Relaxed structures from a DFT study of an adatom of Al on free-standing monolayer 1T-ZrSe2

They can include metastable forms and reference structures, such as a clean host or a free molecule. Learned potentials proposed many of the starting structures, and made any amorphous part.

A slab (AlSe72Zr36, charge +2, net moment 1 μB), relaxed in HSE06:
109
Lattice="22.7534 0 0 -11.3767 19.705 0 0 0 19" pbc="T T F"
Se 1.911 1.123 7.376
Se 5.698 1.119 7.407
Se 9.479 1.118 7.406
Se 13.261 1.124 7.403
Se 17.052 1.128 7.372
Se 20.859 1.098 7.374
Se 0.03 4.381 7.377
Se 3.846 4.412 7.395
Se 7.589 4.397 7.445
Se 11.374 4.4 7.449
Se 15.117 4.418 7.404
Se 18.929 4.385 7.382
Se -1.9 7.664 7.392
Se 1.921 7.663 7.41
Se 5.705 7.662 7.446
Se 17.037 7.667 7.428
Se -3.801 10.945 7.402
Se 0 10.944 7.389
Se 3.81 10.936 7.41
Se 15.152 10.938 7.437
Se -5.696 14.226 7.4
Se -1.901 14.229 7.385
Se 1.898 14.227 7.379
Se 5.706 14.208 7.405
Se 9.486 14.167 7.404
Se 13.261 14.207 7.427
Se -7.587 17.514 7.389
Se -3.796 17.519 7.385
Se -0.003 17.521 7.377
Se 3.795 17.518 7.372
Se 7.605 17.49 7.372
Se 11.364 17.488 7.381
Se 9.484 7.667 7.476
Se 13.261 7.666 7.464
Se 7.599 10.936 7.451
Se 11.372 10.937 7.465
Zr -1.897 3.355 8.828
Zr -11.316 19.671 8.828
Zr 7.525 19.672 8.823
Zr 2.03 3.363 8.878
Zr 16.932 3.362 8.884
Zr -0.006 13.142 8.946
Zr 3.774 13.135 8.946
Zr 9.481 16.267 8.882
Zr -1.896 16.415 8.944
Zr 1.884 16.415 8.93
Zr 5.66 16.396 8.938
Zr -7.547 19.695 8.947
Zr -3.78 19.692 8.947
Zr -0.012 19.692 8.943
Zr 3.755 19.695 8.937
Zr 5.745 3.281 9.018
Zr 9.481 3.289 8.998
Zr 13.217 3.281 9.02
Zr -3.801 6.608 8.96
Zr 0.009 6.607 8.95
Zr 3.816 6.621 9.019
Zr 7.594 6.575 9.04
Zr 11.367 6.575 9.048
Zr 15.145 6.621 9.038
Zr 9.481 9.843 9.05
Zr -5.682 9.872 8.976
Zr -1.896 9.867 8.953
Zr 1.89 9.872 8.952
Zr 5.691 9.853 9.001
Zr 13.271 9.852 9.026
Zr -7.565 13.135 8.975
Zr -3.786 13.142 8.96
Zr 7.552 13.092 9.023
Zr 11.409 13.091 9.038
Zr -9.452 16.395 8.958
Zr -5.676 16.416 8.95
Se -0.018 2.181 10.536
Se 3.767 2.196 10.51
Se 15.194 2.19 10.509
Se 18.978 2.179 10.535
Se -1.893 5.445 10.484
Se 1.889 5.45 10.511
Se 17.076 5.446 10.522
Se -3.78 8.754 10.532
Se -0.002 8.755 10.521
Se -1.891 12.044 10.518
Se 1.891 12.05 10.517
Se -5.677 12.051 10.54
Se -7.583 15.341 10.53
Se -3.789 15.333 10.517
Se 0.005 15.332 10.505
Se 3.791 15.337 10.507
Se 7.597 15.35 10.509
Se 11.357 15.352 10.521
Se -9.504 18.629 10.482
Se -5.693 18.612 10.517
Se -1.894 18.604 10.514
Se 1.903 18.607 10.505
Se 5.71 18.625 10.47
Se 9.478 18.633 10.535
Se 7.59 2.166 10.557
Se 11.371 2.163 10.556
Se 5.681 5.47 10.572
Se 9.478 5.457 10.59
Se 13.277 5.465 10.583
Se 3.774 8.775 10.56
Se 7.568 8.764 10.592
Se 11.384 8.763 10.604
Se 15.188 8.773 10.583
Se 5.662 12.052 10.56
Se 9.475 12.051 10.584
Se 13.294 12.053 10.583
Al 20.857 1.096 11.628

A slab (AlSe72Zr36, charge +2, net moment 1 μB), relaxed in HSE06:
109
Lattice="22.7534 0 0 -11.3767 19.705 0 0 0 19" pbc="T T F"
Se 1.98 1.142 7.299
Se 20.775 1.143 7.298
Se 11.378 17.42 7.3
Se 5.757 1.143 7.445
Se 16.997 1.143 7.442
Se 0 4.361 7.441
Se 3.869 4.413 7.444
Se 18.885 4.414 7.443
Se 9.489 14.148 7.444
Se 13.265 14.148 7.445
Se -7.6 17.524 7.444
Se 7.601 17.525 7.441
Se 9.493 1.121 7.514
Se 13.26 1.122 7.512
Se 7.618 4.398 7.533
Se 15.135 4.398 7.531
Se -1.915 7.663 7.462
Se 1.916 7.663 7.462
Se 5.718 7.661 7.513
Se 17.035 7.661 7.513
Se -3.808 10.939 7.481
Se 0 10.946 7.46
Se 3.808 10.938 7.48
Se 7.602 10.923 7.513
Se 11.377 10.909 7.533
Se 15.152 10.923 7.514
Se -5.698 14.215 7.464
Se -1.897 14.232 7.462
Se 1.897 14.232 7.46
Se 5.699 14.215 7.462
Se -3.783 17.532 7.464
Se 0 17.533 7.481
Se 3.783 17.532 7.461
Se 11.376 4.394 7.558
Se 9.493 7.656 7.558
Se 13.26 7.656 7.558
Zr -0.001 0 8.534
Zr 3.903 0.056 8.909
Zr 18.851 0.056 8.907
Zr 2 3.35 8.907
Zr 20.753 3.352 8.907
Zr 9.474 16.298 8.908
Zr 13.279 16.297 8.909
Zr 0 6.583 8.989
Zr -1.889 9.862 9.022
Zr 1.89 9.862 9.022
Zr -3.78 13.137 9.024
Zr 0 13.137 9.027
Zr 3.78 13.137 9.022
Zr -5.675 16.413 8.991
Zr -1.891 16.41 9.024
Zr 1.89 16.41 9.022
Zr 5.674 16.413 8.989
Zr 5.751 3.321 9.082
Zr 9.499 3.292 9.12
Zr 13.254 3.292 9.119
Zr 17.003 3.32 9.08
Zr -3.808 6.612 9.053
Zr 3.808 6.612 9.054
Zr 7.6 6.581 9.12
Zr 11.377 6.569 9.146
Zr 15.153 6.581 9.119
Zr 9.478 9.833 9.12
Zr 13.276 9.833 9.12
Zr -5.685 9.854 9.066
Zr 5.685 9.854 9.065
Zr -7.554 13.101 9.057
Zr 7.554 13.101 9.055
Zr 11.376 13.065 9.083
Zr -3.746 19.697 9.056
Zr 0 19.702 9.066
Zr 3.746 19.697 9.053
Se 0 2.105 10.432
Se -9.554 18.653 10.434
Se 9.554 18.653 10.433
Se 3.762 2.173 10.533
Se 18.991 2.172 10.531
Se -1.887 5.429 10.548
Se 1.886 5.429 10.548
Se 7.618 15.357 10.548
Se 11.376 15.361 10.534
Se 5.732 18.625 10.548
Se 7.574 2.173 10.644
Se 15.18 2.172 10.642
Se 5.668 5.473 10.643
Se 17.086 5.472 10.642
Se 0 8.737 10.578
Se -3.774 8.76 10.617
Se 3.774 8.761 10.617
Se -1.894 12.042 10.59
Se 1.895 12.043 10.589
Se -5.676 12.056 10.618
Se 5.676 12.056 10.617
Se 9.471 12.06 10.644
Se 13.282 12.06 10.644
Se -3.81 15.337 10.58
Se 0.001 15.325 10.59
Se 3.811 15.337 10.578
Se -7.618 15.356 10.551
Se -5.732 18.625 10.55
Se -1.902 18.593 10.618
Se 1.904 18.593 10.617
Se 11.377 2.167 10.667
Se 9.473 5.469 10.691
Se 13.281 5.469 10.69
Se 7.565 8.769 10.667
Se 11.377 8.767 10.691
Se 15.189 8.769 10.667
Al 0.001 0 11.702

A slab (AlSe72Zr36, charge +1), relaxed in HSE06:
109
Lattice="22.7534 0 0 -11.3767 19.705 0 0 0 19" pbc="T T F"
Se 1.909 1.104 7.101
Se 5.698 1.109 7.136
Se 9.481 1.107 7.143
Se 13.264 1.109 7.136
Se 17.052 1.106 7.102
Se 20.859 1.095 7.096
Se 0.014 4.385 7.1
Se 3.815 4.393 7.131
Se 15.149 4.392 7.134
Se 18.946 4.386 7.101
Se -1.896 7.666 7.117
Se 1.913 7.664 7.135
Se 17.049 7.664 7.136
Se -3.795 10.947 7.128
Se 0.004 10.947 7.127
Se 3.803 10.942 7.143
Se 15.16 10.942 7.143
Se -5.69 14.23 7.128
Se -1.895 14.232 7.127
Se 1.899 14.23 7.128
Se 5.697 14.217 7.136
Se 9.482 14.206 7.131
Se 13.266 14.216 7.135
Se -7.582 17.515 7.118
Se -3.791 17.519 7.128
Se -0.001 17.519 7.128
Se 3.791 17.515 7.118
Se 7.587 17.5 7.101
Se 11.375 17.5 7.101
Se 7.587 4.388 7.162
Se 11.375 4.388 7.162
Se 5.698 7.662 7.162
Se 9.481 7.663 7.175
Se 13.265 7.661 7.162
Se 7.591 10.941 7.162
Se 11.371 10.941 7.162
Zr -1.897 3.312 8.607
Zr 1.954 3.317 8.636
Zr 17.012 3.316 8.644
Zr 9.482 16.354 8.637
Zr -11.354 19.69 8.609
Zr 7.559 19.692 8.607
Zr 5.714 3.282 8.724
Zr 9.482 3.286 8.72
Zr 13.25 3.283 8.725
Zr -3.795 6.585 8.675
Zr 0.004 6.584 8.675
Zr 3.802 6.591 8.724
Zr 7.589 6.571 8.74
Zr 11.373 6.572 8.74
Zr 15.161 6.59 8.725
Zr 9.481 9.849 8.74
Zr -5.685 9.861 8.694
Zr -1.895 9.859 8.684
Zr 1.894 9.861 8.692
Zr 5.69 9.852 8.719
Zr 13.273 9.851 8.72
Zr -7.575 13.136 8.693
Zr -3.788 13.139 8.69
Zr -0.002 13.139 8.69
Zr 3.785 13.136 8.692
Zr 7.57 13.118 8.724
Zr 11.393 13.117 8.725
Zr -9.468 16.41 8.675
Zr -5.682 16.418 8.686
Zr -1.895 16.418 8.69
Zr 1.892 16.418 8.685
Zr 5.677 16.411 8.676
Zr -7.57 19.701 8.677
Zr -3.788 19.699 8.693
Zr -0.006 19.7 8.693
Zr 3.775 19.701 8.676
Se -0.017 2.18 10.237
Se 3.77 2.19 10.242
Se 15.191 2.188 10.245
Se 18.98 2.179 10.237
Se -1.895 5.452 10.221
Se 1.885 5.455 10.242
Se 17.078 5.457 10.245
Se -0.004 8.75 10.248
Se -3.787 8.75 10.249
Se -7.589 15.335 10.249
Se 3.798 15.335 10.249
Se 7.596 15.346 10.242
Se 11.366 15.347 10.242
Se -9.499 18.621 10.222
Se -5.697 18.611 10.25
Se 1.906 18.611 10.249
Se 5.708 18.622 10.222
Se 9.481 18.63 10.237
Se 7.583 2.178 10.278
Se 11.378 2.178 10.278
Se 5.682 5.47 10.284
Se 9.481 5.467 10.295
Se 13.281 5.47 10.285
Se 3.782 8.763 10.277
Se 7.578 8.762 10.295
Se 11.384 8.762 10.295
Se 15.18 8.763 10.278
Se -5.684 12.044 10.257
Se -1.895 12.04 10.251
Se 1.894 12.044 10.256
Se 5.679 12.05 10.277
Se 13.283 12.05 10.278
Se 9.481 12.051 10.284
Se -3.794 15.328 10.252
Se 0.003 15.328 10.251
Se -1.895 18.607 10.257
Al 20.866 1.092 11.904

A slab (AlSe72Zr36, charge +1), relaxed in HSE06:
109
Lattice="22.7534 0 0 -11.3767 19.705 0 0 0 19" pbc="T T F"
Se 1.948 1.124 7.025
Se 20.806 1.124 7.023
Se 11.376 17.456 7.025
Se 5.726 1.12 7.138
Se 17.028 1.12 7.136
Se 0.001 4.384 7.116
Se 3.833 4.399 7.137
Se 18.92 4.399 7.136
Se 9.484 14.186 7.137
Se 13.27 14.186 7.136
Se -7.581 17.514 7.117
Se 7.581 17.513 7.117
Se 9.489 1.109 7.184
Se 13.264 1.11 7.184
Se 7.603 4.389 7.193
Se 11.377 4.387 7.21
Se 15.15 4.39 7.194
Se -1.908 7.667 7.152
Se 1.909 7.668 7.153
Se 5.706 7.663 7.184
Se 9.488 7.659 7.21
Se 13.266 7.659 7.21
Se 17.048 7.663 7.184
Se -3.801 10.942 7.168
Se 0.001 10.948 7.16
Se 3.801 10.943 7.17
Se 7.593 10.932 7.184
Se 11.377 10.926 7.193
Se 15.161 10.932 7.184
Se -5.691 14.219 7.152
Se -1.895 14.231 7.159
Se 1.897 14.232 7.16
Se 5.691 14.219 7.153
Se -3.783 17.524 7.152
Se 0.001 17.526 7.169
Se 3.783 17.524 7.153
Zr 22.751 0 8.399
Zr 3.837 0.021 8.63
Zr 18.915 0.021 8.629
Zr 1.937 3.313 8.629
Zr 20.817 3.313 8.628
Zr 9.476 16.369 8.63
Zr 13.277 16.369 8.629
Zr 11.376 0 8.745
Zr 5.714 3.298 8.739
Zr 17.04 3.299 8.738
Zr -3.799 6.587 8.728
Zr 0.001 6.579 8.691
Zr 3.799 6.587 8.73
Zr -5.688 9.853 8.744
Zr -1.894 9.857 8.719
Zr 1.895 9.858 8.72
Zr 5.688 9.852 8.745
Zr -7.571 13.121 8.728
Zr -3.786 13.136 8.718
Zr 0.001 13.137 8.723
Zr 3.787 13.136 8.721
Zr 7.572 13.12 8.729
Zr 11.377 13.106 8.739
Zr -5.68 16.416 8.691
Zr -1.892 16.417 8.719
Zr 1.894 16.417 8.72
Zr 5.68 16.416 8.691
Zr -3.773 19.702 8.73
Zr 3.772 19.703 8.729
Zr 9.488 3.288 8.77
Zr 13.265 3.288 8.77
Zr 7.592 6.573 8.769
Zr 11.377 6.568 8.785
Zr 15.162 6.573 8.77
Zr 9.48 9.843 8.769
Zr 13.274 9.844 8.769
Se 0 2.12 10.16
Se 3.763 2.173 10.232
Se 18.99 2.173 10.23
Se -1.886 5.438 10.245
Se 1.886 5.438 10.246
Se -7.61 15.352 10.245
Se 7.61 15.352 10.246
Se 11.377 15.359 10.232
Se -9.54 18.644 10.16
Se -5.724 18.619 10.246
Se 5.725 18.62 10.245
Se 9.541 18.645 10.16
Se 7.572 2.179 10.307
Se 11.377 2.179 10.325
Se 15.182 2.179 10.306
Se 5.674 5.468 10.306
Se 9.475 5.471 10.337
Se 13.279 5.471 10.338
Se 17.081 5.468 10.306
Se 0 8.741 10.274
Se -3.782 8.754 10.295
Se 3.783 8.755 10.296
Se 7.576 8.763 10.325
Se 11.377 8.764 10.337
Se 15.179 8.764 10.325
Se -1.896 12.042 10.284
Se 1.896 12.042 10.285
Se -5.686 12.053 10.295
Se 5.687 12.052 10.297
Se 9.478 12.057 10.306
Se 13.276 12.058 10.306
Se -3.806 15.334 10.273
Se 0 15.327 10.284
Se 3.807 15.335 10.275
Se -1.904 18.603 10.296
Se 1.905 18.604 10.296
Al 0.005 0 11.977

A slab (AlSe72Zr36, charge +1, net moment 2 μB), relaxed in HSE06:
109
Lattice="22.7534 0 0 -11.3767 19.705 0 0 0 19" pbc="T T F"
Se 1.913 1.115 7.396
Se 5.704 1.115 7.43
Se 9.482 1.111 7.435
Se 13.26 1.116 7.428
Se 17.049 1.114 7.391
Se 20.854 1.088 7.399
Se 0.03 4.378 7.391
Se 3.847 4.407 7.407
Se 15.115 4.407 7.407
Se 18.93 4.376 7.383
Se -1.897 7.661 7.399
Se 1.923 7.662 7.427
Se 17.039 7.661 7.424
Se -3.797 10.944 7.404
Se 0.005 10.945 7.403
Se 3.81 10.937 7.428
Se 15.153 10.935 7.423
Se -5.691 14.225 7.407
Se -1.895 14.23 7.405
Se 1.9 14.227 7.407
Se 5.702 14.207 7.425
Se 9.481 14.167 7.41
Se 13.261 14.207 7.424
Se -7.585 17.513 7.399
Se -3.79 17.518 7.405
Se 0.001 17.519 7.406
Se 3.794 17.515 7.396
Se 7.598 17.492 7.385
Se 11.362 17.491 7.382
Se 7.592 4.391 7.463
Se 11.372 4.391 7.458
Se 5.706 7.657 7.463
Se 9.481 7.66 7.484
Se 13.256 7.657 7.459
Se 7.595 10.933 7.454
Se 11.367 10.933 7.455
Zr -1.899 3.354 8.846
Zr 2.033 3.361 8.895
Zr 16.935 3.361 8.896
Zr 9.484 16.269 8.894
Zr -11.316 19.665 8.853
Zr 7.525 19.669 8.855
Zr 5.748 3.279 9.038
Zr 9.486 3.288 9.022
Zr 13.222 3.283 9.035
Zr -3.803 6.604 8.964
Zr 0.008 6.604 8.962
Zr 3.818 6.621 9.035
Zr 15.146 6.619 9.03
Zr -5.687 9.867 8.974
Zr -1.898 9.865 8.962
Zr 1.892 9.869 8.973
Zr 5.696 9.853 9.018
Zr 13.273 9.851 9.018
Zr -7.57 13.128 8.974
Zr -3.789 13.137 8.969
Zr -0.004 13.14 8.969
Zr 3.779 13.133 8.972
Zr 7.56 13.091 9.031
Zr 11.41 13.09 9.029
Zr -9.457 16.39 8.964
Zr -5.679 16.41 8.963
Zr -1.894 16.411 8.97
Zr 1.893 16.416 8.962
Zr 5.671 16.394 8.961
Zr -7.549 19.691 8.964
Zr -3.779 19.689 8.975
Zr -0.008 19.691 8.974
Zr 3.761 19.697 8.962
Zr 7.598 6.576 9.054
Zr 11.372 6.578 9.053
Zr 9.487 9.843 9.051
Se 3.767 2.194 10.529
Se 15.199 2.195 10.533
Se -1.894 5.449 10.494
Se 1.889 5.45 10.526
Se 17.075 5.452 10.527
Se -3.783 8.751 10.54
Se -0.005 8.752 10.536
Se -5.678 12.047 10.541
Se -1.894 12.039 10.531
Se 1.892 12.047 10.539
Se -7.585 15.334 10.54
Se -3.792 15.327 10.533
Se 0.006 15.327 10.535
Se 3.798 15.334 10.536
Se 7.606 15.346 10.533
Se 11.362 15.344 10.531
Se -9.499 18.623 10.497
Se -5.695 18.606 10.536
Se -1.892 18.602 10.542
Se 1.908 18.608 10.535
Se 5.713 18.623 10.498
Se -0.017 2.182 10.557
Se 7.59 2.167 10.585
Se 11.377 2.167 10.581
Se 18.974 2.186 10.558
Se 5.684 5.472 10.589
Se 9.484 5.462 10.605
Se 13.283 5.473 10.589
Se 3.777 8.772 10.583
Se 7.576 8.766 10.606
Se 11.391 8.765 10.611
Se 15.19 8.771 10.582
Se 5.67 12.051 10.576
Se 9.484 12.051 10.587
Se 13.297 12.052 10.579
Se 9.482 18.62 10.558
Al 20.856 1.093 11.618

A slab (AlSe72Zr36, net moment 1 μB), relaxed in HSE06:
109
Lattice="22.7534 0 0 -11.3767 19.705 0 0 0 19" pbc="T T F"
Se 1.907 1.103 7.122
Se 17.053 1.101 7.117
Se 20.85 1.097 7.126
Se 0.009 4.389 7.128
Se 3.811 4.392 7.148
Se 18.949 4.384 7.115
Se -1.898 7.666 7.141
Se 9.479 14.207 7.147
Se -7.584 17.515 7.146
Se 3.788 17.515 7.14
Se 7.579 17.502 7.126
Se 11.374 17.501 7.119
Se 5.695 1.108 7.161
Se 9.479 1.104 7.163
Se 13.262 1.107 7.158
Se 7.583 4.388 7.182
Se 11.373 4.386 7.174
Se 15.146 4.392 7.152
Se 1.91 7.666 7.161
Se 5.694 7.661 7.18
Se 9.478 7.663 7.193
Se 13.264 7.661 7.174
Se 17.049 7.665 7.158
Se -3.797 10.949 7.156
Se 0 10.948 7.154
Se 3.799 10.943 7.168
Se 7.588 10.942 7.178
Se 11.368 10.942 7.18
Se 15.159 10.943 7.161
Se -5.691 14.23 7.154
Se -1.898 14.232 7.159
Se 1.895 14.23 7.155
Se 5.692 14.217 7.16
Se 13.265 14.218 7.16
Se -3.793 17.518 7.154
Se -0.004 17.518 7.157
Zr -1.899 3.311 8.642
Zr -11.359 19.693 8.636
Zr 7.559 19.693 8.643
Zr 15.158 0.002 8.701
Zr 1.952 3.315 8.659
Zr 5.712 3.28 8.747
Zr 9.484 3.286 8.739
Zr 13.255 3.281 8.741
Zr 17.015 3.313 8.66
Zr -3.8 6.577 8.702
Zr 0.001 6.579 8.701
Zr 3.8 6.589 8.747
Zr 15.162 6.586 8.741
Zr 13.273 9.85 8.739
Zr -5.689 9.858 8.718
Zr -1.9 9.853 8.714
Zr 1.891 9.859 8.719
Zr 5.691 9.852 8.74
Zr -7.581 13.135 8.72
Zr -3.793 13.137 8.721
Zr -0.005 13.139 8.72
Zr 3.784 13.137 8.718
Zr 7.572 13.119 8.745
Zr 11.392 13.118 8.744
Zr -9.474 16.413 8.704
Zr -5.686 16.418 8.716
Zr -1.897 16.42 8.721
Zr 1.895 16.423 8.715
Zr 5.681 16.413 8.7
Zr 9.482 16.357 8.659
Zr -7.575 19.701 8.704
Zr -3.79 19.7 8.72
Zr -0.004 19.701 8.719
Zr 7.59 6.569 8.757
Zr 11.376 6.57 8.755
Zr 9.484 9.848 8.756
Se -9.498 18.62 10.249
Se -0.017 2.178 10.273
Se 3.771 2.191 10.267
Se 7.583 2.18 10.305
Se 11.379 2.179 10.298
Se 15.191 2.191 10.273
Se 18.976 2.181 10.268
Se -1.894 5.453 10.25
Se 1.886 5.453 10.27
Se 5.684 5.47 10.305
Se 9.482 5.467 10.316
Se 13.281 5.469 10.303
Se 17.074 5.455 10.272
Se -3.79 8.748 10.28
Se -0.003 8.749 10.275
Se 3.783 8.761 10.303
Se 7.58 8.761 10.313
Se 11.384 8.761 10.317
Se 15.18 8.761 10.298
Se -5.685 12.042 10.284
Se -1.897 12.038 10.283
Se 1.895 12.043 10.283
Se 5.681 12.048 10.301
Se 9.482 12.048 10.304
Se 13.281 12.048 10.304
Se -7.592 15.334 10.282
Se -3.795 15.327 10.281
Se 0.003 15.328 10.284
Se 3.799 15.333 10.275
Se 7.598 15.345 10.271
Se 11.365 15.343 10.267
Se -5.698 18.612 10.281
Se -1.895 18.608 10.284
Se 1.906 18.613 10.279
Se 5.707 18.619 10.25
Se 9.482 18.629 10.272
Al 20.863 1.092 11.885

A slab (AlSe72Zr36, net moment 1 μB), relaxed in HSE06:
109
Lattice="22.7534 0 0 -11.3767 19.705 0 0 0 19" pbc="T T F"
Se 1.951 1.128 7.049
Se 20.807 1.124 7.038
Se 11.375 17.458 7.04
Se 5.717 1.116 7.136
Se 17.036 1.119 7.149
Se 0.004 4.383 7.134
Se 3.825 4.396 7.138
Se 18.927 4.396 7.14
Se 13.269 14.194 7.141
Se -7.58 17.518 7.135
Se 7.587 17.517 7.141
Se 9.488 1.108 7.18
Se 13.268 1.107 7.178
Se 7.6 4.389 7.187
Se 11.377 4.386 7.195
Se 15.157 4.389 7.189
Se -1.904 7.666 7.158
Se 1.908 7.666 7.155
Se 5.702 7.664 7.183
Se 9.486 7.662 7.196
Se 13.268 7.662 7.201
Se 17.053 7.663 7.178
Se -3.797 10.945 7.17
Se 0.002 10.948 7.162
Se 3.801 10.945 7.174
Se 7.592 10.939 7.182
Se 11.378 10.933 7.192
Se 15.162 10.937 7.179
Se -5.69 14.223 7.158
Se -1.894 14.233 7.16
Se 1.899 14.233 7.167
Se 5.693 14.225 7.161
Se 9.486 14.194 7.152
Se -3.785 17.525 7.153
Se 0.003 17.525 7.171
Se 3.789 17.524 7.16
Zr 0.002 0.001 8.423
Zr 20.818 3.309 8.647
Zr 13.276 16.372 8.646
Zr 3.836 0.025 8.657
Zr 7.599 0.003 8.732
Zr 11.375 0.002 8.742
Zr 15.15 0 8.736
Zr 18.919 0.024 8.655
Zr 1.938 3.31 8.657
Zr 5.71 3.296 8.739
Zr 17.041 3.297 8.743
Zr -3.797 6.582 8.731
Zr 0.001 6.572 8.7
Zr 3.801 6.579 8.733
Zr 5.688 9.85 8.744
Zr -5.688 9.851 8.74
Zr -1.892 9.856 8.722
Zr 1.896 9.852 8.725
Zr -7.572 13.124 8.732
Zr -3.787 13.139 8.722
Zr 0.001 13.138 8.728
Zr 3.789 13.137 8.728
Zr 7.573 13.121 8.739
Zr 11.377 13.108 8.747
Zr -5.683 16.421 8.7
Zr -1.896 16.423 8.724
Zr 1.894 16.421 8.727
Zr 5.682 16.419 8.71
Zr 9.479 16.373 8.655
Zr 9.484 3.286 8.759
Zr 13.264 3.287 8.761
Zr 7.588 6.569 8.76
Zr 11.374 6.565 8.772
Zr 15.161 6.57 8.76
Zr 9.479 9.842 8.764
Zr 13.272 9.843 8.761
Se -0.002 2.119 10.188
Se 18.983 2.178 10.249
Se 11.379 15.351 10.25
Se -9.542 18.644 10.189
Se 9.54 18.645 10.187
Se 3.77 2.176 10.251
Se 7.576 2.182 10.311
Se 11.374 2.18 10.318
Se 15.176 2.182 10.312
Se -1.889 5.441 10.262
Se 1.886 5.444 10.26
Se 5.678 5.469 10.312
Se 9.475 5.469 10.327
Se 13.276 5.471 10.332
Se 17.075 5.471 10.306
Se -0.002 8.744 10.279
Se -3.785 8.755 10.298
Se 3.784 8.754 10.302
Se 7.575 8.76 10.319
Se 11.377 8.76 10.332
Se 15.176 8.761 10.317
Se -5.687 12.05 10.299
Se -1.898 12.041 10.287
Se 1.896 12.041 10.292
Se 5.684 12.048 10.301
Se 9.478 12.051 10.314
Se 13.276 12.051 10.307
Se -7.609 15.349 10.261
Se -3.805 15.332 10.279
Se -0.001 15.327 10.291
Se 3.802 15.332 10.285
Se 7.609 15.348 10.267
Se -5.718 18.616 10.259
Se -1.903 18.606 10.302
Se 1.899 18.604 10.3
Se 5.719 18.621 10.267
Al 0.006 0.001 11.962

A slab (AlSe72Zr36, net moment 3 μB), relaxed in HSE06:
109
Lattice="22.7534 0 0 -11.3767 19.705 0 0 0 19" pbc="T T F"
Se 1.906 1.112 7.398
Se 5.699 1.111 7.425
Se 9.481 1.106 7.418
Se 13.263 1.11 7.423
Se 17.055 1.112 7.392
Se 20.859 1.093 7.427
Se 0.022 4.375 7.396
Se 3.838 4.403 7.401
Se 7.587 4.389 7.435
Se 11.374 4.389 7.433
Se 15.124 4.404 7.397
Se 18.942 4.377 7.391
Se -1.895 7.659 7.4
Se 1.918 7.662 7.422
Se 5.7 7.659 7.434
Se 13.262 7.66 7.434
Se 17.046 7.662 7.421
Se -3.794 10.946 7.405
Se 0.004 10.946 7.405
Se 3.805 10.941 7.417
Se 7.595 10.939 7.435
Se 11.369 10.939 7.437
Se 15.158 10.941 7.417
Se -5.69 14.23 7.407
Se -1.895 14.232 7.41
Se 1.9 14.229 7.408
Se 5.7 14.213 7.424
Se 9.482 14.178 7.4
Se 13.263 14.214 7.424
Se -7.587 17.517 7.404
Se -3.791 17.518 7.409
Se 0.001 17.517 7.409
Se 3.796 17.516 7.403
Se 7.596 17.497 7.394
Se 11.367 17.498 7.396
Se 9.481 7.663 7.455
Zr -1.897 3.353 8.879
Zr 2.024 3.357 8.906
Zr 16.939 3.357 8.9
Zr 9.481 16.273 8.902
Zr -11.317 19.669 8.883
Zr 7.523 19.67 8.877
Zr 5.741 3.282 9.02
Zr 9.482 3.289 9
Zr 13.222 3.282 9.016
Zr -3.803 6.596 8.968
Zr 0.014 6.595 8.969
Zr 3.818 6.614 9.018
Zr 7.595 6.573 9.022
Zr 11.368 6.573 9.022
Zr 15.146 6.613 9.016
Zr 5.694 9.849 9
Zr 9.481 9.841 9.024
Zr 13.269 9.849 9.001
Zr -5.687 9.864 8.97
Zr -1.895 9.857 8.965
Zr 1.896 9.864 8.971
Zr -7.573 13.131 8.973
Zr -3.788 13.138 8.972
Zr -0.001 13.138 8.973
Zr 3.783 13.13 8.973
Zr 7.558 13.092 9.019
Zr 11.405 13.092 9.02
Zr -9.462 16.396 8.971
Zr -5.684 16.419 8.969
Zr -1.895 16.416 8.975
Zr 1.894 16.418 8.969
Zr 5.672 16.396 8.971
Zr -7.555 19.702 8.973
Zr -3.781 19.697 8.974
Zr -0.01 19.697 8.974
Zr 3.763 19.701 8.97
Se 3.776 2.199 10.539
Se 15.188 2.199 10.534
Se -1.896 5.458 10.51
Se 1.896 5.454 10.537
Se 17.067 5.452 10.533
Se -3.788 8.752 10.54
Se -0.003 8.752 10.54
Se -5.682 12.044 10.539
Se -1.896 12.037 10.536
Se 1.891 12.044 10.54
Se -7.587 15.33 10.543
Se -3.794 15.326 10.538
Se 0.003 15.326 10.538
Se 3.796 15.331 10.543
Se 7.602 15.337 10.536
Se 11.36 15.337 10.537
Se -9.494 18.617 10.514
Se -5.693 18.609 10.544
Se -1.895 18.603 10.542
Se 1.903 18.61 10.543
Se 5.703 18.619 10.511
Se -0.006 2.187 10.586
Se 7.59 2.172 10.573
Se 11.374 2.172 10.571
Se 18.964 2.186 10.582
Se 5.688 5.473 10.571
Se 9.482 5.464 10.583
Se 13.275 5.472 10.569
Se 3.779 8.77 10.571
Se 7.577 8.761 10.585
Se 11.386 8.76 10.585
Se 15.184 8.769 10.57
Se 5.671 12.046 10.572
Se 9.481 12.042 10.572
Se 13.291 12.046 10.572
Se 9.478 18.614 10.585
Al 20.856 1.093 11.609
